Relaxed structures: P21/c MoO2(100) on Pmmn CuTe(001)

4 cells of MoO2(100) on 9 of CuTe(001), with [01-1] along [2-10]; the film is strained by +3.9% and +0.5% in the plane and −1.6% along its normal. The learned potential PET-MAD placed the film on the substrate, for up to three pairs of terminations. DFT then relaxed up to 6 Å on each side of the interface, with the rest of the substrate held and the rest of the film rigid, and the same atoms of each slab alone.

The interface (36 Cu, 48 Mo, 96 O and 36 Te atoms), relaxed in r2SCAN+rVV10:
216
Lattice="-6.3897 3.9844 0 -9.5846 -11.9533 0 0 0 40.32" pbc="T T F"
Te -14.379 -7.982 7.123
Te -11.184 -7.982 7.123
Te -7.989 -7.982 7.123
Te -11.184 -3.997 7.123
Te -7.989 -3.997 7.123
Te -4.795 -3.997 7.123
Te -7.989 -0.013 7.123
Te -4.795 -0.013 7.123
Te -1.6 -0.013 7.123
Cu -11.181 -9.975 8.786
Cu -14.375 -5.99 8.786
Cu -11.18 -5.99 8.786
Cu -7.986 -5.99 8.786
Cu -11.18 -2.006 8.786
Cu -7.986 -2.006 8.786
Cu -4.791 -2.006 8.786
Cu -7.986 1.978 8.786
Cu -4.791 1.978 8.786
Cu -12.774 -7.977 9.305
Cu -9.579 -7.977 9.305
Cu -12.774 -3.993 9.305
Cu -9.579 -3.993 9.305
Cu -6.384 -3.993 9.305
Cu -9.579 -0.009 9.305
Cu -6.384 -0.009 9.305
Cu -3.189 -0.009 9.305
Cu -6.384 3.976 9.305
Te -9.587 -9.969 10.958
Te -12.782 -5.984 10.958
Te -9.587 -5.984 10.958
Te -6.392 -5.984 10.958
Te -9.587 -2 10.958
Te -6.392 -2 10.958
Te -3.198 -2 10.958
Te -6.392 1.985 10.958
Te -3.198 1.985 10.958
Te -8.136 -8.045 14.043
Te -11.245 -3.996 14.008
Te -7.813 -3.883 14.121
Te -11.337 -8.104 14.249
Te -4.58 -3.889 14.341
Te -14.476 -8.111 14.431
Te -1.621 -0.095 14.543
Te -7.842 0.042 14.496
Te -4.686 -0.037 14.649
Cu -7.975 -5.978 15.606
Cu -11.172 -5.982 15.653
Cu -11.217 -2.045 15.733
Cu -8.181 -9.974 15.856
Cu -11.02 -9.97 16.032
Cu -9.588 -4.01 16.036
Cu -7.951 -2.052 15.95
Cu -6.497 -8.014 16.073
Cu -4.618 -2.058 16.233
Cu -4.866 1.973 16.232
Cu -9.585 -7.908 16.283
Cu -6.32 -4.031 16.343
Cu -7.898 1.943 16.255
Cu -12.831 -7.936 16.526
Cu -9.462 -0.112 16.647
Cu -6.354 -0.114 16.817
Cu -0.023 0.013 16.796
Cu -3.014 -0.027 16.877
Te -6.481 -6.124 17.835
Te -9.625 -5.859 17.817
Te -12.803 -5.777 17.934
Te -9.717 -2.328 17.977
Te -9.519 -9.664 18.199
Te -6.373 -2.276 18.236
Te -12.674 -9.832 18.307
Te -3.052 -2.233 18.436
Te -6.284 2.013 18.464
O -14.242 -7.233 20.621
O -11.466 -6.446 20.647
O -3.92 -0.22 20.644
O -1.144 0.563 20.619
O -8.618 -6.222 20.679
O -5.896 -5.342 20.693
O -9.473 -1.199 20.69
O -6.763 -0.327 20.674
Mo -2.94 1.21 21.249
Mo -10.109 -7.481 21.327
Mo -13.279 -5.807 21.27
Mo -7.709 -4.766 21.329
Mo -10.943 -2.459 21.33
Mo -5.42 -1.434 21.271
Mo -8.57 0.269 21.295
Mo -6.164 3.497 21.256
O -8.608 -8.815 21.71
O -12.256 -3.954 21.728
O -9.435 -3.812 21.738
O -6.721 -2.914 21.742
O -11.451 -8.95 21.762
O -3.892 -2.777 21.785
O -7.509 2.053 21.763
O -4.648 2.182 21.754
O -15.472 -7.453 22.896
O -12.708 -6.616 22.909
O -9.862 -6.479 22.935
O -7.119 -5.584 22.946
O -7.951 -0.578 22.928
O -5.109 -0.46 22.917
O -2.353 0.376 22.903
O -10.677 -1.482 22.953
Mo -8.076 -9.749 23.414
Mo -11.248 -7.894 23.439
Mo -5.675 -6.888 23.437
Mo -8.889 -4.738 23.447
Mo -3.321 -3.721 23.444
Mo -6.499 -1.863 23.424
Mo -0.88 -0.881 23.421
Mo -4.1 1.229 23.418
O -12.792 -9.094 24.139
O -9.899 -9.139 24.147
O -7.207 -8.101 24.132
O -10.722 -4.158 24.144
O -8.016 -3.099 24.14
O -2.415 -2.102 24.145
O -5.931 1.843 24.149
O -5.157 -3.132 24.154
O -11.485 -6.861 25.227
O -14.365 -6.804 25.21
O -5.896 -5.865 25.23
O -8.774 -5.798 25.223
O -6.706 -0.867 25.227
O -9.576 -0.812 25.23
O -1.109 0.123 25.223
O -3.987 0.175 25.218
Mo -13.026 -8.093 25.947
Mo -7.435 -7.097 25.947
Mo -8.233 -2.116 25.947
Mo -2.643 -1.12 25.947
Mo -9.823 -10.167 25.95
Mo -10.621 -5.187 25.95
Mo -5.03 -4.191 25.95
Mo -5.829 0.79 25.95
O -11.558 -9.32 26.495
O -8.798 -8.495 26.495
O -12.357 -4.34 26.495
O -9.597 -3.515 26.495
O -6.766 -3.344 26.495
O -4.006 -2.519 26.495
O -7.564 1.637 26.495
O -4.804 2.462 26.495
O -9.23 -11.143 27.571
O -12.784 -6.983 27.577
O -10.028 -6.163 27.571
O -7.193 -5.987 27.577
O -4.437 -5.167 27.571
O -7.992 -1.006 27.577
O -5.236 -0.186 27.571
O -2.401 -0.01 27.577
Mo -10.961 -10.286 28.121
Mo -14.143 -8.376 28.118
Mo -8.552 -7.38 28.118
Mo -11.759 -5.306 28.121
Mo -6.168 -4.31 28.121
Mo -9.351 -2.399 28.118
Mo -3.759 -1.403 28.118
Mo -6.967 0.671 28.121
O -12.795 -9.666 28.88
O -7.204 -8.67 28.88
O -10.084 -8.624 28.865
O -8.003 -3.689 28.88
O -10.883 -3.644 28.865
O -2.412 -2.693 28.88
O -5.292 -2.648 28.865
O -6.091 2.333 28.865
O -14.376 -7.367 29.947
O -11.66 -6.361 29.926
O -8.785 -6.371 29.947
O -6.069 -5.365 29.926
O -9.584 -1.39 29.947
O -6.868 -0.384 29.926
O -3.993 -0.394 29.947
O -1.277 0.612 29.926
Mo -13.481 -5.758 30.643
Mo -7.89 -4.762 30.643
Mo -8.689 0.218 30.643
Mo -3.098 1.215 30.643
Mo -10.307 -7.591 30.651
Mo -11.105 -2.611 30.651
Mo -5.514 -1.615 30.651
Mo -6.313 3.366 30.651
O -11.686 -9.027 31.169
O -8.847 -8.865 31.18
O -12.484 -4.047 31.169
O -9.645 -3.885 31.18
O -6.893 -3.05 31.169
O -4.054 -2.889 31.18
O -7.692 1.93 31.169
O -4.853 2.092 31.18
O -9.321 -11.5 32.359
O -12.958 -6.717 32.36
O -10.12 -6.52 32.359
O -7.367 -5.72 32.36
O -4.529 -5.524 32.359
O -8.166 -0.74 32.36
O -5.328 -0.543 32.359
O -2.575 0.256 32.36
Mo -8.288 -9.702 32.791
Mo -11.441 -8.054 32.777
Mo -5.85 -7.058 32.777
Mo -9.087 -4.721 32.791
Mo -3.495 -3.725 32.791
Mo -6.649 -2.078 32.777
Mo -1.058 -1.081 32.777
Mo -4.294 1.255 32.791
O -12.849 -9.298 33.464
O -10.019 -9.017 33.493
O -7.258 -8.302 33.464
O -10.818 -4.036 33.493
O -8.057 -3.321 33.464
O -5.227 -3.04 33.493
O -2.466 -2.325 33.464
O -6.026 1.94 33.493

The strained slab of P21/c MoO2(100) alone (48 Mo and 96 O atoms), relaxed in r2SCAN+rVV10:
144
Lattice="-6.3897 3.9844 0 -9.5846 -11.9533 0 0 0 25.92" pbc="T T F"
O -14.309 -7.191 6.532
O -11.554 -6.454 6.524
O -8.718 -6.196 6.532
O -5.964 -5.458 6.524
O -9.517 -1.215 6.533
O -6.762 -0.477 6.524
O -3.927 -0.218 6.532
O -1.171 0.519 6.524
Mo -10.183 -7.458 7.247
Mo -13.337 -5.796 7.235
Mo -7.746 -4.8 7.235
Mo -10.982 -2.478 7.247
Mo -5.391 -1.482 7.248
Mo -8.545 0.18 7.235
Mo -2.954 1.176 7.235
Mo -6.189 3.499 7.247
O -4.66 2.173 7.65
O -11.49 -8.965 7.652
O -8.653 -8.783 7.65
O -12.29 -3.984 7.652
O -9.452 -3.802 7.65
O -6.698 -2.988 7.652
O -3.861 -2.807 7.65
O -7.496 1.992 7.652
O -15.506 -7.466 8.845
O -12.756 -6.633 8.836
O -9.915 -6.47 8.845
O -7.166 -5.637 8.836
O -10.713 -1.49 8.845
O -7.964 -0.656 8.836
O -5.123 -0.493 8.845
O -2.373 0.34 8.836
Mo -8.117 -9.736 9.362
Mo -11.291 -7.9 9.359
Mo -5.7 -6.904 9.359
Mo -8.916 -4.756 9.362
Mo -3.325 -3.76 9.362
Mo -6.499 -1.923 9.359
Mo -0.908 -0.927 9.359
Mo -4.123 1.221 9.362
O -12.809 -9.112 10.058
O -9.931 -9.141 10.071
O -7.218 -8.115 10.058
O -10.729 -4.16 10.071
O -5.138 -3.164 10.071
O -8.017 -3.135 10.058
O -2.426 -2.139 10.058
O -5.937 1.816 10.07
O -11.501 -6.879 11.148
O -14.383 -6.822 11.135
O -5.91 -5.882 11.148
O -8.792 -5.826 11.134
O -6.709 -0.902 11.148
O -9.591 -0.846 11.135
O -1.118 0.094 11.148
O -4 0.15 11.135
Mo -9.834 -10.189 11.876
Mo -13.037 -8.115 11.873
Mo -7.447 -7.119 11.873
Mo -10.633 -5.209 11.876
Mo -5.042 -4.213 11.876
Mo -8.245 -2.139 11.873
Mo -2.654 -1.143 11.873
Mo -5.841 0.768 11.876
O -11.57 -9.343 12.422
O -8.81 -8.518 12.421
O -12.368 -4.362 12.422
O -9.608 -3.537 12.421
O -6.777 -3.366 12.422
O -4.017 -2.541 12.421
O -7.576 1.614 12.422
O -4.816 2.44 12.421
O -9.241 -11.166 13.497
O -12.796 -7.005 13.503
O -10.04 -6.185 13.497
O -7.205 -6.009 13.503
O -4.449 -5.189 13.497
O -8.004 -1.028 13.503
O -5.248 -0.209 13.497
O -2.413 -0.032 13.503
Mo -10.972 -10.308 14.047
Mo -14.155 -8.398 14.045
Mo -8.563 -7.402 14.045
Mo -11.771 -5.328 14.047
Mo -6.18 -4.332 14.047
Mo -9.362 -2.421 14.045
Mo -3.771 -1.425 14.045
Mo -6.979 0.649 14.047
O -12.807 -9.688 14.806
O -7.216 -8.692 14.806
O -10.096 -8.646 14.791
O -10.895 -3.666 14.791
O -8.015 -3.711 14.806
O -5.304 -2.67 14.791
O -2.424 -2.715 14.806
O -6.102 2.311 14.791
O -14.388 -7.389 15.873
O -11.672 -6.383 15.853
O -8.797 -6.393 15.873
O -6.081 -5.387 15.853
O -9.595 -1.412 15.873
O -6.88 -0.406 15.853
O -4.004 -0.416 15.873
O -1.289 0.59 15.853
Mo -10.319 -7.613 16.578
Mo -13.493 -5.78 16.569
Mo -7.902 -4.784 16.569
Mo -11.117 -2.633 16.578
Mo -5.526 -1.637 16.578
Mo -8.7 0.196 16.569
Mo -3.109 1.192 16.569
Mo -6.325 3.344 16.578
O -11.697 -9.049 17.095
O -8.858 -8.887 17.107
O -12.496 -4.069 17.095
O -9.657 -3.907 17.107
O -6.905 -3.073 17.095
O -4.066 -2.911 17.107
O -7.704 1.908 17.095
O -4.865 2.07 17.107
O -9.333 -11.523 18.285
O -12.97 -6.739 18.286
O -10.132 -6.542 18.285
O -7.379 -5.743 18.286
O -4.541 -5.546 18.285
O -8.177 -0.762 18.286
O -5.34 -0.566 18.285
O -2.586 0.234 18.286
Mo -8.299 -9.724 18.717
Mo -11.453 -8.077 18.703
Mo -5.862 -7.08 18.703
Mo -9.098 -4.743 18.717
Mo -3.507 -3.747 18.717
Mo -6.66 -2.1 18.703
Mo -1.069 -1.104 18.703
Mo -4.306 1.233 18.717
O -12.861 -9.32 19.391
O -10.031 -9.039 19.419
O -7.27 -8.324 19.391
O -10.83 -4.059 19.419
O -8.069 -3.344 19.391
O -5.239 -3.063 19.419
O -2.478 -2.347 19.391
O -6.038 1.918 19.419
